Relaxed structures: Fm-3m Au(100) on I-42d AgInTe2(001)

5 cells of Au(100) on 1 of AgInTe2(001), with [031] along [100]; the film is strained by −0.1% and −0.1% in the plane and +0.1% along its normal. The learned potential PET-MAD placed the film on the substrate, for up to three pairs of terminations. DFT then relaxed up to 6 Å on each side of the interface, with the rest of the substrate held and the rest of the film rigid, and the same atoms of each slab alone.

The interface (Ag7Au30In7Te14), relaxed in r2SCAN+rVV10:
58
Lattice="6.4964 0 0 0 6.4964 0 0 0 48" pbc="T T F"
Te 4.595 5.431 7.237
Ag 4.149 3.596 9.101
In 5.988 6.089 9.399
Te 1.646 4.731 10.542
Te 4.761 1.645 10.86
In 0.046 3.262 12.33
Ag 3.062 6.338 12.299
Te 1.624 1.596 13.895
Te 4.872 4.9 13.895
Ag 0 0 15.481
In 3.248 3.248 15.481
Te 4.9 1.624 17.067
Te 1.596 4.872 17.067
In 3.248 0 18.654
Ag 0 3.248 18.654
Te 1.624 1.652 20.24
Te 4.872 4.845 20.24
In 0 0 21.826
Ag 3.248 3.248 21.826
Te 4.845 1.624 23.413
Te 1.652 4.872 23.413
Ag 3.161 0.09 25.021
In 0.021 3.282 24.998
Te 4.684 4.738 26.54
Te 1.363 1.459 26.66
In 3.712 2.446 28.055
Ag 5.638 0.225 28.3
Te 1.75 5.043 28.682
Au 5.031 1.973 30.393
Au 6.17 4.558 30.423
Au 3.711 5.919 30.415
Au 1.054 0.641 30.476
Au 2.375 3.121 30.486
Au 2.985 1.301 32.536
Au 0.404 2.579 32.484
Au 4.332 3.904 32.477
Au 5.568 6.491 32.503
Au 1.733 5.173 32.563
Au 1.022 0.633 34.573
Au 4.952 1.948 34.559
Au 2.37 3.234 34.566
Au 6.259 4.518 34.559
Au 3.662 5.849 34.578
Au 3.001 1.289 36.611
Au 0.403 2.588 36.611
Au 4.301 3.888 36.611
Au 1.702 5.187 36.611
Au 5.6 6.486 36.611
Au 1.046 0.649 38.681
Au 4.944 1.948 38.681
Au 2.346 3.248 38.681
Au 6.243 4.547 38.681
Au 3.645 5.846 38.681
Au 2.996 1.298 40.721
Au 0.397 2.597 40.721
Au 4.295 3.896 40.721
Au 1.696 5.196 40.721
Au 5.594 6.495 40.721

The strained slab of Fm-3m Au(100) alone (Au30), relaxed in r2SCAN+rVV10:
30
Lattice="6.4964 0 0 0 6.4964 0 0 0 24" pbc="T T F"
Au 1.05 0.62 6.927
Au 4.949 1.92 6.927
Au 2.349 3.219 6.927
Au 6.247 4.518 6.927
Au 3.649 5.818 6.927
Au 2.998 1.272 8.941
Au 0.4 2.571 8.942
Au 4.298 3.87 8.941
Au 1.7 5.169 8.941
Au 5.597 6.468 8.941
Au 1.05 0.625 10.988
Au 4.948 1.925 10.987
Au 2.35 3.224 10.988
Au 6.247 4.524 10.988
Au 3.649 5.823 10.988
Au 2.999 1.28 13.033
Au 0.4 2.58 13.033
Au 4.298 3.879 13.033
Au 1.7 5.178 13.033
Au 5.598 6.478 13.033
Au 1.044 0.64 15.104
Au 4.942 1.94 15.104
Au 2.343 3.239 15.104
Au 6.241 4.538 15.104
Au 3.643 5.837 15.104
Au 2.993 1.289 17.143
Au 0.395 2.588 17.143
Au 4.293 3.888 17.143
Au 1.694 5.187 17.143
Au 5.592 6.486 17.143
